Relaxed surfaces of CaTa3ON5 (Ama2)

Miller indices refer to the conventional cell with roughly a = 10.4 Å, b = 10.2 Å, c = 9.2 Å. A slab's termination, or an adsorbate's site, needn't be the most stable one. Unless it was free, the lattice is the bulk crystal's, which may come from another functional.

A (011) slab (8 Ca, 40 N, 8 O and 24 Ta atoms), relaxed in r2SCAN with the first 28 atoms held:
80
Lattice="6.9082 0 0 0 10.4008 0 0 0 27.9897" pbc="T T F"
Ca 5.876 2.6 11.977
O 3.591 2.6 12.227
N 1.127 1.144 12.333
N 1.127 4.057 12.333
Ta 3.017 0.704 12.551
Ta 3.017 4.497 12.551
N 5.189 0 12.876
N 5.189 5.2 12.876
Ta 0.278 6.048 12.976
Ta 0.278 9.553 12.976
N 2.286 6.292 13.371
N 2.286 9.309 13.371
Ca 4.22 7.801 13.461
N 6.618 7.801 13.612
N 5.765 2.6 14.377
Ca 1.262 2.6 14.52
N 3.172 1.102 14.61
N 3.172 4.099 14.61
Ta 5.071 0.848 14.873
Ta 5.071 4.353 14.873
N 0.386 0 15.224
N 0.386 5.2 15.224
Ta 2.341 5.907 15.299
Ta 2.341 9.694 15.299
N 4.339 6.344 15.647
N 4.339 9.257 15.647
O 1.878 7.801 15.762
Ca 6.499 7.801 16.018
N 6.458 2.6 7.453
N 3.883 0.875 7.608
N 3.883 4.325 7.608
Ca 2.116 2.6 7.654
Ta 5.812 0.884 8.143
Ta 5.812 4.317 8.143
O 2.602 7.801 8.209
N 1.092 0.022 8.393
N 1.092 5.178 8.393
Ta 3.096 5.819 8.529
Ta 3.096 9.782 8.529
N 5.11 6.339 8.806
N 5.11 9.262 8.806
Ca 0.271 7.801 8.944
O 1.499 2.6 9.864
N 5.933 1.156 10.028
N 5.933 4.045 10.028
Ta 1.023 0.708 10.316
Ta 1.023 4.493 10.316
N 3.076 5.218 10.481
N 3.076 10.383 10.481
Ta 5.143 5.955 10.71
Ta 5.143 9.646 10.71
N 0.179 6.305 11
N 0.179 9.296 11
O 4.612 7.801 11.212
O 0.832 2.6 16.717
N 5.242 1.106 16.881
N 5.242 4.095 16.881
Ta 0.26 0.769 17.268
Ta 0.26 4.431 17.268
N 2.359 0.031 17.475
N 2.359 5.169 17.475
Ta 4.373 5.895 17.605
Ta 4.373 9.706 17.605
N 6.394 6.343 17.921
N 6.394 9.258 17.921
O 3.924 7.801 18.071
Ca 5.128 2.6 19.02
N 0.296 1.149 19.158
N 0.296 4.051 19.158
Ta 2.339 0.614 19.429
Ta 2.339 4.586 19.429
N 4.329 5.208 19.56
N 4.329 10.393 19.56
O 2.811 2.6 19.745
Ta 6.5 6.077 19.807
Ta 6.5 9.524 19.807
N 1.527 6.073 20.338
Ca 3.295 7.801 20.283
N 1.527 9.528 20.338
N 5.858 7.801 20.484

A (010) slab (8 Ca, 40 N, 8 O and 24 Ta atoms), relaxed in r2SCAN:
80
Lattice="9.2236 0 0 0 10.4008 0 0 0 25.3067" pbc="T T F"
N 5.599 0.405 7.761
N 2.49 5.48 7.782
N 8.464 5.464 7.777
N 0.896 2.748 8.054
O 7.119 2.804 8.247
O 3.944 2.779 8.254
Ta 0.876 4.636 8.566
Ca 8.334 7.687 8.665
Ca 2.644 7.779 8.683
Ta 4.232 1.006 8.932
Ta 6.979 1.023 8.904
Ta 3.73 4.579 8.982
Ta 7.232 4.603 8.996
Ta 0.983 1.369 9.338
N 0.961 9.615 9.674
N 4.035 9.492 9.907
N 7.179 9.478 9.882
N 0.859 6.548 10.004
N 3.883 6.475 10.037
N 7.054 6.434 10.068
N 5.609 1.41 10.226
N 2.373 4.224 10.231
N 5.473 4.281 10.161
N 8.607 4.251 10.243
N 2.606 1.346 10.336
N 8.593 1.342 10.325
Ta 8.78 9.792 11.131
Ta 5.352 6.045 11.159
Ta 2.189 6.051 11.247
Ta 5.692 9.612 11.188
Ta 2.662 9.888 11.248
Ta 8.466 5.978 11.361
Ca 3.869 2.82 11.638
Ca 7.25 2.794 11.622
O 2.453 8.005 11.837
O 8.641 7.961 11.841
N 5.577 7.932 12.006
N 0.928 0.14 12.605
N 4.02 0.098 12.609
N 7.165 0.071 12.568
N 0.928 5.34 12.701
N 4.02 5.299 12.698
N 7.165 5.271 12.738
N 5.577 2.731 13.301
O 2.453 2.804 13.47
O 8.641 2.761 13.466
Ca 3.869 8.02 13.669
Ca 7.25 7.994 13.685
Ta 8.466 0.778 13.946
Ta 5.352 0.845 14.148
Ta 2.189 0.851 14.06
Ta 5.692 4.412 14.119
Ta 2.662 4.687 14.059
Ta 8.78 4.592 14.176
N 2.606 6.547 14.971
N 8.593 6.542 14.982
N 5.609 6.61 15.081
N 2.373 9.425 15.075
N 5.473 9.481 15.146
N 8.607 9.451 15.064
N 7.054 1.234 15.238
N 0.859 1.348 15.303
N 3.883 1.275 15.27
N 4.035 4.292 15.399
N 7.179 4.278 15.425
N 0.961 4.414 15.633
Ta 0.983 6.569 15.969
Ta 3.73 9.779 16.325
Ta 7.232 9.803 16.311
Ta 4.232 6.207 16.375
Ta 6.979 6.224 16.403
Ca 8.334 2.486 16.642
Ca 2.644 2.579 16.624
Ta 0.876 9.836 16.74
O 3.944 7.979 17.053
O 7.119 8.004 17.06
N 0.896 7.948 17.253
N 2.49 0.279 17.525
N 8.464 0.263 17.529
N 5.599 5.606 17.546

A (100) slab (4 Ca, 20 N, 4 O and 12 Ta atoms), relaxed in r2SCAN with the first 17 atoms held:
40
Lattice="6.9082 0 0 -0.7507 6.8673 0 0 0 23.9645" pbc="T T F"
N 2.286 6.281 9.745
N 5.09 1.691 9.798
N 0.223 3.97 9.756
O 2.629 1.806 11.254
Ca 0.342 2.062 11.254
O 4.717 4.128 11.254
Ca 4.22 6.372 11.254
N -0.29 6.523 11.254
N 5.09 1.691 12.71
N 0.223 3.97 12.752
N 2.286 6.281 12.763
Ta 0.278 5.886 13.007
Ta 3.091 1.343 13.147
Ta 5.102 3.592 13.151
N 1.137 1.268 13.854
N 3.147 3.51 13.854
N 5.189 5.787 13.854
N 1.273 5.11 7.383
N 4.007 0.621 7.519
N 6.034 2.886 7.522
Ta 0.947 3.352 8.115
Ta 2.986 5.627 8.111
Ta 5.801 1.054 8.16
N 1.055 1.206 8.726
N 3.121 3.455 8.657
N 5.133 5.754 8.728
Ta 3.026 1.487 9.385
Ta 5.071 3.766 9.386
Ta 0.242 6.038 9.544
Ta 1.112 3.264 14.691
Ta 3.114 5.511 14.684
Ta 5.944 0.951 14.834
N 3.934 0.681 14.96
N 6.007 2.99 14.952
N 1.114 5.293 14.999
N 6.668 0.333 16.4
Ca 2.022 0.656 16.378
O 1.597 2.797 16.378
Ca 5.836 4.914 16.353
O 3.664 5.094 16.367

A (122) slab (16 Ca, 80 N, 16 O and 48 Ta atoms), relaxed in r2SCAN with the first 67 atoms held:
160
Lattice="6.9082 0 0 0.7507 21.9058 0 0 0 28.666" pbc="T T F"
N 5.245 0.823 11.875
O 1.878 4.689 11.94
N 3.172 8.565 12.006
Ta 7.186 13.774 12.005
Ta 2.341 6.631 12.094
Ta 0.248 1.105 12.245
Ca 6.499 4.608 12.183
N 0.386 7.326 12.244
Ta 5.071 8.241 12.176
N 4.339 6.108 12.287
N 5.765 10.061 12.255
Ca 1.262 10.016 12.391
N 2.286 13.882 12.457
N 2.397 1.685 12.744
N 3.172 11.411 12.946
Ta 4.351 2.327 13.042
Ca 4.22 15.286 13.016
Ta 7.186 17.103 13.104
N 1.127 19.195 13.118
N 6.618 15.239 13.159
Ta 3.017 18.709 13.188
Ca 5.876 20.69 13.237
Ta 5.071 11.57 13.275
N 5.189 17.939 13.275
N 2.286 16.748 13.403
N 6.381 2.587 13.526
O 3.591 20.611 13.474
N 7.294 12.265 13.875
N 0.377 0.055 14.031
O 3.967 3.961 14.145
Ta 4.351 5.929 14.231
N 5.245 7.834 14.189
Ta 2.341 12.912 14.168
Ta 7.156 7.386 14.319
Ta 2.266 0.405 14.377
N 2.397 6.623 14.374
N 6.381 5.433 14.466
O 0.759 9.312 14.524
N 4.339 13.218 14.635
N 4.438 0.971 14.905
N 5.245 10.699 15.135
O 1.878 14.565 15.201
Ta 6.436 1.745 15.266
N 3.172 18.442 15.267
Ca 6.499 14.485 15.444
Ta 2.341 16.508 15.355
Ta 5.071 18.118 15.437
Ta 7.156 10.982 15.506
N 4.339 15.984 15.548
N 7.294 17.203 15.505
N 5.765 19.937 15.516
N 1.536 1.853 15.717
Ca 1.262 19.893 15.652
N 2.397 11.562 16.004
N 3.172 21.287 16.206
Ca 3.47 3.257 16.277
Ta 4.351 12.204 16.303
N 5.868 3.21 16.42
Ta 6.436 5.074 16.365
Ta 2.266 6.68 16.448
N 0.377 7.166 16.379
N 4.438 5.91 16.536
Ca 5.125 8.661 16.497
Ta 5.071 21.446 16.536
N 1.536 4.718 16.663
O 2.84 8.582 16.735
N 6.381 12.464 16.787
N 1.242 2.649 7.506
O 2.474 17.359 7.954
Ta 3.057 2.887 8.187
N 5.141 3.201 8.503
N 3.94 20.474 8.469
N 6.092 12.913 8.619
Ta 0.195 3.645 8.841
N 5.73 0.163 8.91
Ca 7.398 16.955 8.867
Ta 3.075 18.79 8.939
Ca 1.271 0.063 8.952
N 5.18 18.139 9.032
N 1.096 19.499 9.085
Ta 5.797 20.214 9.06
Ta 1.036 13.322 9.232
N 2.386 4.189 9.333
N 3.097 13.612 9.372
N 6.74 5.553 9.46
N 3.109 1.586 9.592
N 1.095 9.128 9.731
Ca 4.352 5.505 9.791
Ta 5.02 14.038 9.822
Ca 5.995 10.686 9.893
Ta 5.153 1.602 9.963
N 2.348 6.84 10.145
Ta 7.133 7.378 10.142
N 5.139 8.074 10.069
Ta 3.029 8.75 10.056
O 3.588 10.686 10.102
N 7.218 14.748 10.231
N 0.263 2.457 10.488
N 1.063 12.097 10.709
O 4.688 15.899 10.716
Ta 5.107 17.811 10.932
N 5.924 19.918 10.948
Ta 2.411 3.054 11.044
N 3.094 18.628 11.023
Ta 3.112 12.402 11.096
Ta 1.001 19.461 11.095
N 7.102 17.496 11.168
O 1.532 21.403 11.212
N 4.318 3.388 11.391
N 5.154 12.978 11.549
N 6.495 0.291 17.126
N 0.391 9.907 17.217
O 3.943 13.796 17.393
N 5.236 17.715 17.415
Ta 1.635 0.896 17.492
Ta 4.394 15.785 17.527
Ta 2.226 10.245 17.596
N 2.364 16.563 17.627
N 6.428 15.303 17.702
Ta 7.209 17.34 17.7
N 3.641 1.221 17.911
O 0.762 19.275 17.876
N 4.433 10.889 18.176
O 1.095 2.563 18.4
N 5.167 20.536 18.393
N 2.412 6.392 18.513
Ta 1.593 4.508 18.598
Ca 5.745 2.423 18.693
Ta 6.457 11.779 18.658
Ta 7.296 21.089 18.744
N 6.525 5.204 18.799
Ta 4.352 6.13 18.8
N 3.534 3.863 18.918
Ca 0.414 7.886 19.02
N 4.903 7.919 18.973
N 1.575 11.741 19.021
N 2.313 21.591 19.087
N 2.36 9.178 19.374
Ta 3.708 0.134 19.479
Ta 6.533 15.04 19.599
N 4.332 15.731 19.567
N 7.139 17.094 19.617
N 5.86 13.178 19.734
Ca 3.425 13.255 19.694
Ta 2.374 16.432 19.705
Ca 4.925 18.293 19.708
Ta 4.515 9.808 19.808
N 5.604 0.363 19.971
N 6.45 10.19 20.149
N 1.484 14.762 20.184
Ta 1.651 10.505 20.475
O 2.949 17.917 20.635
O 3.273 1.709 20.843
Ta 3.27 3.558 20.783
N 1.446 4.284 20.788
Ta 6.648 5.304 20.815
N 4.494 5.569 20.768
N 3.452 10.886 21.085
O 7.117 6.98 21.165
N 4.906 4.484 21.591

A (100) slab (8 Ca, 40 N, 8 O and 24 Ta atoms), relaxed in r2SCAN:
80
Lattice="6.9082 0 0 1.5014 13.7345 0 0 0 25.4208" pbc="T T F"
N 1.808 6.684 7.513
Ca 6.488 6.763 7.528
O 4.478 11.531 7.533
O 6.678 9.004 7.602
Ca 2.356 11.168 7.614
N 6.197 4.594 8.697
N 7.202 11.561 8.892
N 3.557 0.209 9.009
N 1.556 2.423 9.029
N 4.458 6.965 8.988
N 2.31 9.336 8.979
Ta 2.427 7.264 9.067
Ta 5.254 11.952 9.13
Ta 7.194 9.526 9.25
Ta 6.633 2.91 9.582
Ta 1.74 0.572 9.68
Ta 4.591 5.146 9.667
N 3.106 12.13 10.026
N 6.488 0.797 10.106
N 7.297 7.545 10.15
N 5.198 9.824 10.111
N 4.433 2.994 10.154
N 2.5 5.265 10.24
Ta 4.575 0.857 10.728
Ta 3.182 10.012 10.731
Ta 2.537 3.275 10.795
Ta 7.965 12.185 10.846
Ta 5.165 7.886 10.861
Ta 7.408 5.652 11.06
N 6.061 12.675 11.142
N 0.436 3.581 11.198
N 1.215 10.347 11.228
N 2.443 1.182 11.311
N 5.373 5.801 11.279
N 3.308 8.128 11.297
Ca 4.17 12.738 12.644
N 1.754 12.943 12.634
O 4.965 1.307 12.662
Ca 0.355 1.625 12.734
O 2.847 3.641 12.692
Ca 1.105 8.493 12.687
O 3.598 10.508 12.729
Ca 3.419 5.871 12.777
N 1.004 6.076 12.787
O 5.716 8.174 12.758
N 2.557 1.261 14.124
N 3.193 8.05 14.109
N 6.123 12.668 14.142
N 0.464 3.479 14.193
N 1.187 10.449 14.223
N 5.311 5.808 14.279
Ta 8.159 12.519 14.361
Ta 4.414 1.018 14.56
Ta 7.214 5.317 14.575
Ta 3.287 10.142 14.626
Ta 2.431 3.144 14.69
Ta 5.325 7.725 14.693
N 3.251 12.132 15.18
N 6.546 0.678 15.271
N 4.448 2.957 15.31
N 7.239 7.664 15.315
N 5.184 9.861 15.267
N 2.356 5.262 15.395
Ta 2.491 7.439 15.741
Ta 7.383 9.778 15.839
Ta 5.341 12.014 15.754
Ta 6.443 2.659 16.171
Ta 4.503 5.085 16.291
N 3.708 0.098 16.433
Ta 1.677 0.396 16.354
N 1.559 2.468 16.442
N 4.308 7.076 16.412
N 2.306 9.29 16.392
N 6.451 4.694 16.529
N 6.948 11.461 16.724
O 5.927 2.136 17.819
Ca 1.606 4.3 17.807
O 3.727 4.663 17.888
N 2.558 13.551 17.908
Ca 7.239 13.63 17.892
